Relaxed point defects in InTa7O19 (P-6c2)

Each is one defect in a periodic cell, named by the atoms that it adds and removes. Nearby atoms may have rearranged, and its site needn't be the most stable one. Unless it was free, the lattice is the bulk crystal's, which may come from another functional.

One O vacancy (In6O113Ta42, charge +2), loosely relaxed in r2SCAN:
161
Lattice="9.2849 5.3606 0 0 10.7213 0 0 0 20.0114" pbc="T T T"
In 3.155 5.407 0.081
In 6.09 10.757 0.06
O 1.618 3.927 1.059
O 5.086 4.825 1.09
O 2.601 7.357 1.115
O 4.751 9.248 1.12
O 2.024 10.16 1.067
O 8.258 10.257 1.078
O 5.615 12.653 1.089
O 7.827 14.523 1.056
O 9.248 5.418 2.454
O 3.09 5.355 2.681
O 6.204 10.692 2.721
O 6.939 8.236 2.895
O 3.829 3.152 3.032
O 0.822 8.579 3.043
O 3.736 11.276 2.986
O 7.894 12.554 3.014
O 1.429 1.784 3.063
Ta 1.91 3.757 3.052
Ta 5.05 5.109 3.133
O 6.997 5.695 3.102
O 0.826 5.81 3.064
O 4.621 7.071 3.073
Ta 2.309 7.173 3.133
O 9.207 8.919 3.127
Ta 5.173 8.953 3.087
Ta 1.938 10.536 3.076
Ta 8.213 10.689 3.076
Ta 5.218 12.455 3.102
Ta 8.156 14.496 3.095
O 6.184 14.205 3.225
Ta 8.483 7.089 3.28
O 3.16 8.958 3.283
O 7.928 10.438 4.947
O 1.968 3.98 4.962
O 4.774 5.068 5.003
O 2.469 6.934 5.002
O 5.195 9.322 4.956
O 1.659 10.507 4.971
O 5.525 12.288 4.967
O 8.246 14.743 4.979
O 8.604 6.922 5.062
O 3.068 8.938 6.671
O 9.258 8.895 6.72
O 6.194 14.287 6.702
Ta 8.164 10.567 6.844
O 3.859 3.114 6.922
Ta 1.965 3.728 6.851
Ta 5.048 5.202 6.896
O 0.765 5.786 6.911
Ta 2.234 7.139 6.89
O 4.614 7.143 6.928
Ta 5.038 9.095 6.853
Ta 1.968 10.603 6.866
O 3.867 11.161 6.913
Ta 5.334 12.504 6.866
O 7.744 12.494 6.898
Ta 8.176 14.43 6.873
O 1.591 1.793 6.983
O 6.922 5.819 6.981
Ta 8.361 7.15 7.027
O 0.742 8.424 6.954
O 6.912 8.441 6.972
O 6.188 10.709 7.237
O 3.076 5.346 7.31
O 9.273 5.355 7.28
O 1.612 3.915 8.883
O 5.077 4.812 8.894
O 2.57 7.346 8.894
O 8.695 7.339 8.947
O 4.731 9.269 8.872
O 1.984 10.173 8.879
O 8.179 10.191 8.871
O 5.668 12.688 8.88
O 7.838 14.606 8.885
Ta 0.01 3.632 10.015
In 3.112 5.369 9.964
Ta 3.109 8.93 10.003
In 0.012 10.657 9.976
In 6.189 10.718 9.968
Ta 6.199 14.284 10.012
O 0.6 1.952 11.04
O 4.541 3.936 11.113
O 7.345 4.823 11.101
O 1.161 4.881 11.104
O 3.638 7.311 11.111
O 1.443 9.271 11.105
O 7.631 9.326 11.112
O 4.26 10.19 11.102
O 6.719 12.678 11.109
O 3.12 5.37 12.836
O 0.02 10.72 12.75
O 6.214 10.732 12.822
Ta 0.874 1.787 12.98
O 2.35 3.094 13.02
O 5.495 5.879 13.043
O 7.782 7.163 13.043
O 4.637 12.504 13.048
O 0.04 3.581 13.119
Ta 4.214 3.696 13.111
Ta 1.146 5.229 13.13
Ta 7.34 5.219 13.122
Ta 4.016 7.148 13.116
O 1.518 7.151 13.121
O 5.47 8.498 13.108
Ta 1.136 9.083 13.121
Ta 7.345 9.11 13.147
Ta 4.236 10.571 13.111
O 2.341 11.189 13.05
O 8.541 11.189 13.073
Ta 7.074 12.519 13.115
O 8.537 13.844 13.054
O 6.204 3.592 13.242
O 3.117 8.93 13.209
O 0.636 1.749 14.967
O 4.189 3.964 15.007
O 1.247 4.97 15.046
O 7.617 5.102 15.026
O 3.794 7.021 15.011
O 1.088 9.41 15.018
O 4.421 10.463 15.007
O 6.853 12.396 15.012
O 7.489 9.326 15.065
Ta 0.785 1.778 16.758
O 6.169 3.577 16.759
O 7.871 7.196 16.844
O 3.119 8.932 16.809
O 2.212 3.146 16.925
Ta 4.174 3.652 16.886
Ta 1.175 5.235 16.923
Ta 7.313 5.231 16.903
O 1.545 7.148 16.905
Ta 4.007 7.149 16.896
Ta 1.149 9.125 16.899
Ta 4.213 10.576 16.891
O 2.229 11.147 16.931
Ta 7.129 12.539 16.882
O 5.557 5.967 16.995
O 5.475 8.524 16.982
Ta 7.31 9.138 16.962
O 8.55 11.125 16.958
O 4.429 12.499 17.005
O 8.563 13.862 16.963
O 3.161 5.36 17.149
O 6.175 10.801 17.087
O 9.282 5.421 17.488
O 0.025 3.527 17.607
O 4.5 3.927 18.881
O 7.269 4.787 18.9
O 3.676 7.306 18.898
O 1.432 9.169 18.921
O 4.218 10.218 18.899
O 6.668 12.682 18.852
O 1.277 5.132 18.976
O 7.386 9.453 18.981
Ta 0.004 3.835 19.812
O 9.252 7.315 19.976
Ta 3.128 8.91 19.996
Ta 6.15 14.267 19.982
In 9.279 15.832 20.006

One Ta vacancy (In6O114Ta41, charge -5), loosely relaxed in r2SCAN:
161
Lattice="9.2849 5.3606 0 0 10.7213 0 0 0 20.0114" pbc="T T T"
Ta 6.188 3.576 0.047
In 3.184 5.413 -0.001
In 6.101 10.773 -0.001
In 9.284 15.977 0.001
O 2.234 3.899 1.079
O 5.125 4.877 1.148
O 8.45 6.841 1.08
O 2.665 7.349 1.123
O 4.684 9.349 1.12
O 1.934 10.097 1.123
O 7.886 10.705 1.082
O 5.593 12.726 1.145
O 7.846 14.566 1.145
O 1.522 1.765 2.928
Ta 1.982 3.729 2.873
O 3.145 5.39 2.94
O 0.807 5.793 2.925
Ta 8.424 7.145 2.877
O 6.948 8.512 2.935
Ta 8.165 10.583 2.881
O 0.001 10.66 2.935
O 6.135 10.75 2.933
O 9.284 8.933 2.957
Ta 2.247 7.137 3.101
O 4.706 7.172 3.069
O 0.748 8.403 3.065
Ta 5.072 9.108 3.1
Ta 1.964 10.573 3.101
O 3.82 11.205 3.06
O 3.853 3.081 3.194
Ta 5.102 5.238 3.175
O 6.946 5.822 3.192
Ta 5.304 12.528 3.174
O 7.756 12.52 3.19
Ta 8.164 14.419 3.175
O 6.186 3.575 3.276
O 3.091 8.932 3.276
O 1.967 3.966 4.957
O 2.447 7.012 5.013
O 8.642 7.033 4.959
O 5.076 9.343 5.013
O 7.96 10.444 4.962
O 1.755 10.455 5.013
O 4.854 5.101 5.074
O 5.535 12.372 5.072
O 8.18 14.69 5.073
O -0.001 3.572 6.845
Ta 1.971 3.763 6.785
Ta 8.46 7.137 6.786
O 3.091 8.933 6.785
Ta 8.141 10.555 6.791
O 1.55 1.793 6.89
O 6.189 3.576 6.862
Ta 5.088 5.234 6.943
O 0.77 5.804 6.891
Ta 2.221 7.139 6.882
O 6.959 8.48 6.89
Ta 5.086 9.084 6.881
Ta 1.98 10.597 6.884
Ta 5.316 12.517 6.94
Ta 8.172 14.431 6.941
O 3.846 3.104 6.985
O 6.962 5.828 6.982
O 4.671 7.156 6.992
O 0.753 8.445 6.996
O 3.853 11.189 6.992
O 7.75 12.502 6.981
O 3.094 5.369 7.269
O 0.007 10.717 7.268
O 6.181 10.718 7.274
O 1.663 3.91 8.901
O 5.057 4.855 8.948
O 2.526 7.338 8.902
O 8.744 7.326 8.9
O 4.76 9.24 8.902
O 1.996 10.227 8.901
O 8.162 10.209 8.901
O 5.65 12.678 8.949
O 7.861 14.639 8.948
Ta 0.001 3.574 10.006
Ta 6.189 3.575 10.044
In 3.021 5.32 10.005
In 9.283 5.444 10.006
Ta 3.093 8.934 9.969
In 6.26 10.681 10.006
O 0.541 1.965 11.11
O 4.52 3.88 11.111
O 1.123 4.847 11.112
O 7.288 4.866 11.109
O 3.633 7.314 11.063
O 1.419 9.275 11.062
O 7.62 9.27 11.111
O 4.226 10.211 11.062
O 6.758 12.701 11.11
O 3.102 5.357 12.746
O 9.277 5.358 12.741
O 6.188 10.731 12.739
O 5.444 5.847 13.015
O 1.525 7.138 13.028
O 5.427 8.482 13.031
O 2.33 11.197 13.026
O 4.612 12.511 13.018
O 8.517 13.823 13.02
O 2.316 3.124 13.121
Ta 4.192 3.707 13.129
Ta 7.311 5.226 13.131
Ta 3.971 7.149 13.07
O 7.737 7.152 13.12
O 3.093 8.934 13.147
Ta 1.108 9.059 13.069
Ta 4.2 10.579 13.072
O 8.517 11.176 13.121
Ta 7.058 12.496 13.13
Ta 0.824 1.772 13.226
O 0 3.576 13.165
O 6.188 3.578 13.225
Ta 1.145 5.186 13.228
Ta 7.31 9.114 13.222
O 3.748 7.015 14.939
O 1.105 9.328 14.938
O 4.432 10.463 14.94
O 4.202 3.972 14.999
O 7.531 5.095 14.999
O 6.826 12.377 14.999
O 0.643 1.675 15.052
O 1.324 5.082 15.054
O 7.315 9.328 15.051
O 6.188 3.579 16.737
O 3.092 8.936 16.736
O 1.521 7.156 16.82
Ta 3.978 7.162 16.837
O 5.413 8.47 16.822
Ta 1.111 9.045 16.836
Ta 4.184 10.583 16.837
O 2.353 11.202 16.82
Ta 4.204 3.732 16.911
Ta 7.324 5.204 16.911
O 5.478 5.873 16.946
Ta 7.03 12.497 16.911
O 8.519 13.786 16.943
O 4.582 12.531 16.952
Ta 0.858 1.78 17.136
O 2.326 3.162 17.086
O 0 3.577 17.056
Ta 1.121 5.213 17.136
O 3.148 5.39 17.074
O 7.765 7.126 17.085
Ta 7.298 9.08 17.131
O 6.138 10.756 17.078
O 8.483 11.171 17.076
O 9.284 16.024 17.072
O 0.834 1.475 18.933
O 4.602 3.999 18.888
O 7.347 4.741 18.89
O 1.396 5.345 18.933
O 3.689 7.363 18.866
O 1.434 9.205 18.863
O 7.053 9.262 18.928
O 4.155 10.236 18.867
O 6.625 12.712 18.891
Ta 3.093 8.934 19.963

One Ta vacancy (In6O114Ta41, charge -4, atomic moments summing to 0.9 μB), loosely relaxed in r2SCAN:
161
Lattice="9.2849 5.3606 0 0 10.7213 0 0 0 20.0114" pbc="T T T"
Ta 6.188 3.576 0.035
In 3.217 5.431 0
In 6.065 10.793 0
In 9.284 15.942 0
O 2.248 3.913 1.071
O 5.126 4.882 1.141
O 8.446 6.82 1.072
O 2.661 7.351 1.134
O 4.68 9.342 1.129
O 1.938 10.094 1.133
O 7.873 10.714 1.067
O 5.586 12.727 1.135
O 7.848 14.564 1.136
O 0.002 3.569 2.823
Ta 1.985 3.735 2.889
O 3.145 5.396 2.925
Ta 8.438 7.139 2.894
Ta 8.151 10.566 2.894
O 0.008 10.654 2.919
O 6.128 10.744 2.91
O 1.511 1.772 2.961
O 0.796 5.777 2.961
O 6.97 8.526 2.97
Ta 2.227 7.137 3.108
O 4.731 7.171 3.066
O 0.731 8.385 3.065
Ta 5.069 9.098 3.108
Ta 1.975 10.578 3.109
O 3.819 11.21 3.062
O 3.851 3.083 3.175
Ta 5.101 5.24 3.17
O 6.958 5.817 3.175
Ta 5.311 12.527 3.169
O 7.736 12.511 3.162
Ta 8.16 14.421 3.169
O 6.184 3.577 3.261
O 3.087 8.926 3.292
O 1.951 3.964 4.947
O 8.647 7.046 4.947
O 7.972 10.436 4.948
O 2.451 7.001 5.013
O 5.08 9.354 5.014
O 1.743 10.451 5.014
O 4.857 5.1 5.065
O 5.539 12.374 5.063
O 8.173 14.685 5.064
O 0 3.571 6.827
Ta 1.971 3.761 6.785
Ta 8.46 7.138 6.788
O 3.089 8.931 6.782
Ta 8.141 10.551 6.791
O 1.55 1.793 6.899
O 6.188 3.577 6.862
Ta 5.091 5.239 6.937
O 0.768 5.8 6.9
Ta 2.219 7.137 6.881
O 6.963 8.484 6.896
Ta 5.084 9.087 6.882
Ta 1.98 10.598 6.884
Ta 5.315 12.518 6.935
Ta 8.172 14.426 6.936
O 3.84 3.096 6.977
O 6.962 5.837 6.976
O 4.674 7.158 6.992
O 0.749 8.439 6.997
O 3.855 11.185 6.99
O 7.751 12.498 6.974
O 3.095 5.366 7.261
O 0.004 10.716 7.257
O 6.182 10.719 7.27
O 1.659 3.916 8.896
O 5.056 4.852 8.942
O 2.533 7.335 8.902
O 8.753 7.326 8.893
O 4.757 9.248 8.903
O 1.989 10.22 8.9
O 8.162 10.2 8.894
O 5.651 12.679 8.944
O 7.859 14.641 8.942
Ta 0.002 3.574 10.006
Ta 6.189 3.577 10.039
In 3.026 5.324 10.004
In 9.283 5.439 10.009
Ta 3.092 8.933 9.974
In 6.259 10.682 10.006
O 0.534 1.967 11.115
O 4.523 3.889 11.112
O 1.127 4.84 11.118
O 7.294 4.861 11.109
O 3.631 7.315 11.07
O 1.421 9.277 11.069
O 7.627 9.275 11.118
O 4.226 10.21 11.068
O 6.75 12.7 11.109
O 9.281 5.358 12.748
O 6.187 10.73 12.744
O 3.102 5.36 12.757
O 5.449 5.854 13.014
O 1.516 7.136 13.034
O 5.432 8.484 13.038
O 2.333 11.205 13.034
O 4.616 12.511 13.019
O 8.515 13.822 13.021
O 2.315 3.123 13.112
Ta 4.191 3.706 13.128
Ta 7.312 5.228 13.131
Ta 3.977 7.151 13.076
O 7.741 7.156 13.111
O 3.092 8.934 13.149
Ta 1.105 9.055 13.075
Ta 4.198 10.579 13.077
O 8.514 11.172 13.116
Ta 7.055 12.498 13.129
Ta 0.824 1.773 13.226
O 0.002 3.577 13.184
O 6.188 3.581 13.229
Ta 1.144 5.187 13.224
Ta 7.314 9.117 13.22
O 3.75 7.023 14.947
O 1.107 9.327 14.946
O 4.432 10.459 14.949
O 4.199 3.984 14.998
O 7.543 5.097 14.998
O 6.818 12.368 14.998
O 0.64 1.691 15.064
O 1.316 5.069 15.064
O 7.329 9.322 15.063
O 6.189 3.586 16.72
O 1.528 7.149 16.835
Ta 3.975 7.163 16.843
O 5.412 8.493 16.85
O 3.089 8.936 16.751
Ta 1.109 9.045 16.842
Ta 4.188 10.576 16.843
O 2.348 11.2 16.84
Ta 4.203 3.718 16.903
Ta 7.314 5.221 16.904
O 5.487 5.9 16.947
Ta 7.035 12.505 16.903
O 8.53 13.767 16.946
O 7.776 7.144 17.049
O 8.48 11.145 17.043
O 4.576 12.528 16.951
Ta 0.853 1.774 17.123
O 2.314 3.164 17.052
Ta 1.132 5.207 17.117
O 3.156 5.388 17.089
Ta 7.307 9.101 17.116
O 6.139 10.764 17.101
O 9.278 16.021 17.088
O 0.005 3.577 17.191
O 0.831 1.459 18.942
O 4.605 3.997 18.877
O 7.342 4.743 18.879
O 1.414 5.358 18.938
O 3.692 7.363 18.874
O 1.429 9.201 18.872
O 7.037 9.266 18.944
O 4.151 10.241 18.878
O 6.628 12.719 18.883
Ta 3.092 8.934 19.976

One In vacancy (In5O114Ta42, charge -3), loosely relaxed in r2SCAN:
161
Lattice="9.2849 5.3606 0 0 10.7213 0 0 0 20.0114" pbc="T T T"
Ta 3.156 8.901 -0.002
In 6.192 10.721 0.019
Ta 6.128 14.258 -0.002
O 1.665 3.991 1.124
O 4.996 4.804 1.126
O 2.627 7.286 1.125
O 4.896 9.233 1.115
O 8.129 10.346 1.117
O 5.55 12.589 1.116
O 8.725 7.65 1.187
O 2.258 10.064 1.189
O 7.589 14.451 1.185
O 9.283 5.359 2.66
O 3.098 5.358 2.83
O 6.191 10.724 2.851
O 1.53 1.786 3.019
O 6.972 5.798 3.016
Ta 8.454 7.15 3.043
O 0.779 8.493 3.021
Ta 1.964 10.551 3.046
Ta 8.155 14.469 3.042
O 3.824 3.069 3.07
Ta 1.969 3.727 3.114
Ta 5.08 5.215 3.115
O 0.762 5.85 3.066
O 4.693 7.142 3.069
Ta 2.244 7.152 3.116
O 6.963 8.467 3.101
Ta 5.087 9.086 3.115
Ta 8.169 10.594 3.118
O 3.855 11.163 3.105
Ta 5.315 12.502 3.118
O 7.756 12.521 3.107
O 0.008 3.603 3.371
O 6.158 3.565 3.362
O 3.118 8.908 3.368
O 2.047 4.008 5.021
O 4.799 5.129 5.022
O 2.447 6.945 5.021
O 8.647 6.971 4.985
O 5.149 9.364 5.038
O 1.714 10.466 4.987
O 7.892 10.5 5.039
O 5.533 12.306 5.038
O 8.204 14.728 4.984
O 0.004 3.581 6.768
O 6.181 3.574 6.771
Ta 8.442 7.146 6.846
O 3.1 8.927 6.768
Ta 8.165 14.465 6.846
O 1.558 1.788 6.93
Ta 1.988 3.725 6.891
Ta 5.075 5.23 6.894
O 6.962 5.817 6.932
Ta 2.231 7.144 6.891
O 0.762 8.471 6.933
Ta 5.088 9.091 6.895
Ta 1.97 10.57 6.85
Ta 8.164 10.592 6.898
Ta 5.327 12.499 6.896
O 3.854 3.095 6.983
O 0.762 5.826 6.98
O 4.667 7.154 6.979
O 6.962 8.463 6.972
O 3.856 11.173 6.971
O 7.75 12.523 6.97
O 0 0.001 7.254
O 3.096 5.361 7.295
O 6.191 10.722 7.331
O 1.668 3.889 8.911
O 5.087 4.865 8.912
O 2.535 7.336 8.911
O 8.763 7.324 8.894
O 4.747 9.267 8.923
O 1.961 10.196 8.894
O 8.175 10.201 8.922
O 5.652 12.702 8.923
O 7.85 14.651 8.894
In 0 0.003 10.005
Ta 0.001 3.555 10.005
Ta 6.209 3.586 10.005
In 3.096 5.363 10.008
Ta 3.08 8.946 10.006
In 6.19 10.724 10
O 0.524 1.962 11.115
O 4.54 3.904 11.087
O 1.112 4.84 11.086
O 7.326 4.835 11.115
O 3.637 7.341 11.086
O 7.618 9.248 11.098
O 1.437 9.289 11.116
O 4.201 10.222 11.098
O 6.754 12.696 11.098
O 3.096 5.362 12.678
O 6.192 10.723 12.715
O 0.001 0.002 12.757
O 2.316 3.113 13.039
O 5.439 5.824 13.036
O 1.536 7.159 13.037
O 5.423 8.469 13.029
O 8.534 11.2 13.026
O 4.62 12.512 13.027
Ta 4.197 3.718 13.111
Ta 1.128 5.221 13.113
Ta 3.96 7.133 13.114
O 7.727 7.147 13.077
Ta 7.296 9.075 13.115
Ta 4.218 10.579 13.119
O 2.332 11.188 13.076
Ta 7.057 12.5 13.117
O 8.516 13.844 13.079
Ta 0.845 1.781 13.164
Ta 7.321 5.199 13.165
O 3.105 8.937 13.241
O 9.282 8.945 13.239
Ta 1.119 9.094 13.16
O 6.187 14.291 13.24
O 0.636 1.615 15.025
O 4.14 4 14.969
O 1.398 5.14 14.97
O 7.573 5.109 15.026
O 3.751 6.945 14.971
O 1.078 9.365 15.023
O 7.242 9.365 14.987
O 4.496 10.494 14.989
O 6.839 12.309 14.988
O 3.127 8.93 16.64
O 9.278 8.966 16.644
O 6.172 14.277 16.642
O 2.315 3.118 16.903
Ta 4.199 3.714 16.889
Ta 1.123 5.221 16.89
O 5.436 5.823 16.906
Ta 3.963 7.139 16.893
O 1.542 7.159 16.905
O 5.445 8.456 16.94
Ta 7.312 9.083 16.892
Ta 4.213 10.564 16.894
O 8.536 11.225 16.937
O 4.597 12.501 16.941
Ta 7.046 12.514 16.893
Ta 0.835 1.786 16.968
Ta 7.321 5.191 16.968
O 7.748 7.15 16.996
Ta 1.129 9.1 16.963
O 2.323 11.168 16.992
O 8.507 13.859 16.995
O 3.097 5.362 17.159
O 6.192 10.725 17.184
O 0.001 0.002 17.343
O 0.566 2.285 18.824
O 7.025 4.706 18.823
O 1.699 9.096 18.82
O 4.392 3.872 18.892
O 1.159 4.983 18.893
O 3.739 7.229 18.894
O 7.625 9.354 18.884
O 4.287 10.167 18.885
O 6.664 12.648 18.886
Ta 0.002 3.648 20.008
In 3.099 5.361 19.988

One In vacancy (In5O114Ta42, charge -2, atomic moments summing to 0.9 μB), relaxed in r2SCAN:
161
Lattice="9.2849 5.3606 0 0 10.7213 0 0 0 20.0114" pbc="T T T"
Ta 6.113 3.529 -0.001
Ta 3.175 8.89 -0.001
In 6.194 10.722 0.013
O 1.664 3.995 1.127
O 4.992 4.8 1.128
O 2.633 7.284 1.128
O 4.9 9.231 1.112
O 8.129 10.349 1.116
O 5.549 12.587 1.114
O 8.727 7.657 1.186
O 2.266 10.055 1.187
O 7.581 14.451 1.183
O 9.283 16.079 2.635
O 3.098 5.357 2.832
O 6.193 10.724 2.847
O 1.523 1.782 3.022
O 6.977 5.796 3.016
O 0.779 8.498 3.021
O 3.819 3.06 3.067
Ta 1.973 3.724 3.116
Ta 5.079 5.22 3.117
O 0.759 5.856 3.065
Ta 2.242 7.149 3.118
O 4.697 7.143 3.064
Ta 8.457 7.146 3.053
O 6.964 8.46 3.098
Ta 5.091 9.084 3.115
Ta 1.96 10.551 3.053
Ta 8.17 10.601 3.118
O 3.852 11.16 3.093
Ta 5.311 12.498 3.118
O 7.757 12.527 3.099
Ta 8.155 14.473 3.051
O 0.007 3.605 3.361
O 6.156 3.566 3.352
O 3.117 8.91 3.364
O 2.04 4.009 5.018
O 4.801 5.126 5.018
O 2.452 6.949 5.019
O 8.65 6.97 4.983
O 5.145 9.364 5.032
O 1.713 10.465 4.984
O 7.892 10.496 5.034
O 5.535 12.309 5.032
O 8.204 14.732 4.982
O 0.004 3.581 6.762
O 6.181 3.574 6.765
O 3.1 8.927 6.759
O 1.557 1.786 6.929
Ta 1.988 3.724 6.892
Ta 5.076 5.231 6.895
O 6.963 5.818 6.931
Ta 2.23 7.144 6.893
Ta 8.442 7.146 6.851
O 0.762 8.472 6.932
Ta 5.086 9.09 6.899
Ta 1.971 10.569 6.855
Ta 8.165 10.591 6.9
Ta 5.327 12.5 6.898
Ta 8.164 14.464 6.85
O 3.852 3.092 6.979
O 0.761 5.828 6.976
O 4.669 7.155 6.977
O 6.961 8.463 6.964
O 3.856 11.172 6.963
O 7.751 12.522 6.963
O 0 0.001 7.252
O 3.096 5.361 7.287
O 6.191 10.723 7.323
O 1.664 3.894 8.908
O 5.084 4.859 8.908
O 2.541 7.337 8.908
O 8.763 7.325 8.892
O 4.746 9.27 8.92
O 1.962 10.195 8.892
O 8.172 10.198 8.918
O 5.655 12.701 8.92
O 7.849 14.651 8.893
In -0.001 0.004 10.005
Ta 0.002 3.557 10.005
Ta 6.208 3.585 10.004
In 3.096 5.362 10.008
Ta 3.081 8.945 10.005
In 6.192 10.724 10
O 0.523 1.963 11.117
O 4.541 3.909 11.091
O 1.116 4.837 11.089
O 7.325 4.834 11.117
O 3.632 7.339 11.089
O 1.439 9.288 11.118
O 7.621 9.254 11.101
O 4.204 10.216 11.101
O 6.748 12.697 11.101
O 3.096 5.362 12.687
O 6.192 10.723 12.724
O 0.001 0.003 12.759
O 2.317 3.113 13.047
O 5.438 5.825 13.045
O 1.537 7.159 13.045
O 5.424 8.466 13.032
O 8.536 11.204 13.03
O 4.617 12.511 13.032
Ta 4.198 3.717 13.108
Ta 1.126 5.221 13.11
Ta 3.959 7.135 13.109
O 7.728 7.145 13.078
Ta 7.295 9.073 13.114
Ta 4.216 10.58 13.117
O 2.33 11.187 13.078
Ta 7.058 12.501 13.115
O 8.517 13.846 13.081
Ta 0.845 1.782 13.159
Ta 7.32 5.199 13.158
O 9.282 8.946 13.246
Ta 1.12 9.094 13.154
O 6.186 14.291 13.247
O 3.105 8.937 13.25
O 0.632 1.613 15.027
O 4.145 4.002 14.975
O 1.396 5.137 14.976
O 7.576 5.107 15.027
O 3.749 6.948 14.976
O 1.079 9.367 15.026
O 7.245 9.366 14.99
O 4.495 10.487 14.991
O 6.835 12.316 14.991
O 3.126 8.93 16.644
O 9.276 8.967 16.652
O 6.169 14.277 16.653
O 2.311 3.113 16.91
Ta 4.192 3.708 16.889
Ta 1.123 5.227 16.891
O 5.444 5.826 16.909
Ta 3.968 7.136 16.894
O 1.542 7.163 16.915
O 5.446 8.452 16.944
Ta 7.308 9.082 16.89
Ta 4.214 10.567 16.892
O 8.542 11.234 16.94
O 4.589 12.499 16.942
Ta 7.051 12.512 16.893
Ta 0.83 1.784 16.959
Ta 7.326 5.19 16.956
O 7.753 7.147 16.994
Ta 1.127 9.106 16.956
O 2.318 11.165 16.99
O 8.506 13.868 16.99
O 3.098 5.361 17.162
O 6.193 10.725 17.181
O 0.002 0.003 17.371
O 0.562 2.293 18.825
O 7.019 4.699 18.822
O 1.711 9.093 18.821
O 4.39 3.871 18.893
O 1.161 4.986 18.896
O 3.742 7.226 18.895
O 7.626 9.36 18.882
O 4.292 10.163 18.882
O 6.659 12.646 18.883
Ta 0.001 3.665 20.009
In 3.098 5.359 19.996

One interstitial Ta atom (In6O114Ta43, charge +5), loosely relaxed in r2SCAN:
163
Lattice="9.2849 5.3606 0 0 10.7213 0 0 0 20.0114" pbc="T T T"
O 1.714 3.802 1.078
O 2.594 7.345 1.131
O 4.719 9.337 1.15
O 8.164 10.167 1.128
O 2.038 10.292 1.076
O 5.535 12.7 1.079
O 7.821 14.652 1.127
O 5.03 4.776 1.154
O 8.829 7.334 1.153
O 0.005 0.014 2.796
O 3.109 5.343 2.812
O 6.178 10.72 2.807
Ta 1.918 3.812 2.97
O 0.788 5.786 3.045
O 6.958 8.467 3.042
Ta 1.933 10.472 2.968
Ta 5.438 12.516 2.971
O 7.718 12.511 3.049
Ta 5.097 5.245 3.122
O 6.961 5.815 3.05
Ta 2.26 7.141 3.105
O 4.658 7.153 3.05
Ta 8.402 7.154 3.12
O 0.787 8.509 3.055
Ta 5.085 9.063 3.117
Ta 8.158 10.564 3.104
Ta 8.161 14.469 3.103
O 3.823 11.257 3.239
O 1.658 1.775 3.254
O 3.795 3.011 3.264
O 0.016 3.573 3.299
O 3.092 8.941 3.297
O 6.18 14.283 3.291
Ta 3.094 1.787 5.002
O 2.125 3.593 4.999
O 4.828 5.122 5.002
O 2.453 6.964 5
O 8.637 6.971 5
O 5.125 9.355 4.998
O 7.909 10.478 5.001
O 2.018 10.766 4.999
O 5.145 12.428 5
O 8.208 14.727 4.999
O 1.653 1.773 6.748
O 3.789 2.998 6.737
O 0.02 3.579 6.7
O 6.176 3.566 6.711
O 3.092 8.939 6.703
O 3.828 11.246 6.764
Ta 5.103 5.258 6.884
O 6.965 5.82 6.949
Ta 2.26 7.141 6.897
Ta 8.406 7.161 6.88
O 0.788 8.517 6.941
Ta 5.084 9.075 6.88
Ta 8.16 10.568 6.899
O 7.717 12.515 6.95
Ta 8.158 14.473 6.896
Ta 1.921 3.808 7.033
O 0.787 5.794 6.959
O 4.66 7.161 6.954
O 6.959 8.472 6.955
Ta 1.93 10.47 7.03
Ta 5.436 12.519 7.03
O 0.002 0.017 7.21
O 3.11 5.341 7.175
O 6.181 10.725 7.196
O 5.028 4.78 8.846
O 8.83 7.339 8.847
O 1.717 3.808 8.924
O 2.594 7.342 8.87
O 4.72 9.34 8.853
O 8.165 10.17 8.873
O 2.038 10.293 8.925
O 5.533 12.703 8.921
O 7.818 14.652 8.873
Ta 6.192 3.607 10.071
In 3.125 5.372 10.109
In 9.263 5.381 10.104
Ta 3.124 8.917 10.07
Ta 9.255 8.922 10.073
In 6.183 10.69 10.108
O 0.51 1.963 11.102
O 4.541 3.938 11.102
O 1.118 4.85 11.057
O 7.291 4.884 11.087
O 3.678 7.328 11.09
O 7.599 9.229 11.089
O 1.433 9.261 11.06
O 4.231 10.181 11.104
O 6.736 12.691 11.055
O 3.093 5.363 12.688
O 0.001 10.719 12.689
O 6.193 10.723 12.684
O 1.531 7.149 13.043
O 8.527 11.189 13.042
O 8.514 13.834 13.043
Ta 0.865 1.775 13.134
O 2.324 3.115 13.058
Ta 4.2 3.716 13.134
Ta 1.121 5.217 13.126
Ta 7.313 5.219 13.138
O 5.432 5.832 13.082
Ta 3.961 7.137 13.139
O 7.721 7.148 13.082
O 5.421 8.476 13.084
Ta 1.106 9.072 13.123
Ta 7.295 9.074 13.138
Ta 4.219 10.578 13.135
O 2.339 11.191 13.055
O 4.63 12.51 13.057
Ta 7.055 12.499 13.124
O 0.002 3.576 13.198
O 6.192 3.575 13.197
O 3.094 8.936 13.206
O 0.614 1.606 15.006
O 4.18 4.021 15.006
O 1.376 5.108 15.007
O 7.6 5.072 15.006
O 3.687 6.965 15.007
O 1.079 9.353 15.006
O 7.286 9.399 15.007
O 4.498 10.453 15.007
O 6.83 12.338 15.006
O 0.002 3.576 16.814
O 6.191 3.574 16.812
O 3.095 8.935 16.811
Ta 0.864 1.774 16.879
Ta 4.2 3.714 16.88
Ta 1.121 5.217 16.889
Ta 7.314 5.216 16.873
O 5.433 5.831 16.931
Ta 3.962 7.135 16.874
O 7.722 7.146 16.931
O 5.421 8.474 16.929
Ta 1.106 9.073 16.889
Ta 7.295 9.072 16.876
Ta 4.22 10.576 16.878
Ta 7.056 12.498 16.889
O 2.325 3.113 16.955
O 1.532 7.149 16.971
O 2.338 11.188 16.958
O 8.528 11.191 16.972
O 4.629 12.509 16.958
O 8.513 13.835 16.969
O 3.093 5.361 17.324
O 0.001 10.718 17.325
O 6.194 10.722 17.327
O 0.51 1.962 18.91
O 4.541 3.936 18.91
O 7.29 4.882 18.924
O 3.679 7.324 18.923
O 7.601 9.228 18.924
O 4.234 10.179 18.91
O 1.12 4.849 18.957
O 1.432 9.259 18.954
O 6.736 12.69 18.956
Ta 6.192 3.607 19.943
In 3.126 5.369 19.909
In 9.262 5.378 19.907
Ta 3.123 8.914 19.941
Ta 9.257 8.919 19.942
In 6.185 10.69 19.905
